Relaxed structures: Im-3m Li(100) on Pm-3m Po(100)

8 cells of Li(100) on 9 of Po(100), with [011] along [010]; the film is strained by +1.2% and +1.2% in the plane and −1.8% along its normal. The learned potential PET-MAD placed the film on the substrate, for up to three pairs of terminations. DFT then relaxed up to 6 Å on each side of the interface, with the rest of the substrate held and the rest of the film rigid, and the same atoms of each slab alone.

The strained slab of Im-3m Li(100) alone (Li56), relaxed in r2SCAN+rVV10:
56
Lattice="9.9453 0 0 0 9.9453 0 0 0 24" pbc="T T F"
Li 1.764 0.778 6.891
Li 6.737 0.778 6.891
Li 4.25 3.264 6.891
Li 9.223 3.264 6.891
Li 1.764 5.75 6.891
Li 6.737 5.75 6.891
Li 4.25 8.237 6.891
Li 9.223 8.237 6.891
Li 4.254 0.776 8.708
Li 9.226 0.776 8.708
Li 1.767 3.262 8.708
Li 6.74 3.262 8.708
Li 4.254 5.748 8.708
Li 9.226 5.748 8.708
Li 1.767 8.235 8.708
Li 6.74 8.235 8.708
Li 1.769 0.771 10.344
Li 6.742 0.771 10.344
Li 4.255 3.258 10.344
Li 9.228 3.258 10.344
Li 1.769 5.744 10.344
Li 6.742 5.744 10.344
Li 4.255 8.23 10.344
Li 9.228 8.23 10.344
Li 4.257 0.769 12.002
Li 9.23 0.769 12.002
Li 1.771 3.255 12.002
Li 6.744 3.255 12.002
Li 4.257 5.742 12.002
Li 9.23 5.742 12.002
Li 1.771 8.228 12.002
Li 6.744 8.228 12.002
Li 1.768 0.771 13.658
Li 6.741 0.771 13.658
Li 4.255 3.257 13.658
Li 9.227 3.257 13.658
Li 1.768 5.744 13.658
Li 6.741 5.744 13.658
Li 4.255 8.23 13.658
Li 9.227 8.23 13.658
Li 4.254 0.776 15.293
Li 9.226 0.776 15.293
Li 1.768 3.263 15.293
Li 6.74 3.263 15.293
Li 4.254 5.749 15.293
Li 9.226 5.749 15.293
Li 1.768 8.235 15.293
Li 6.74 8.235 15.293
Li 1.764 0.778 17.109
Li 6.737 0.778 17.109
Li 4.25 3.264 17.109
Li 9.223 3.264 17.109
Li 1.764 5.75 17.109
Li 6.737 5.75 17.109
Li 4.25 8.237 17.109
Li 9.223 8.237 17.109
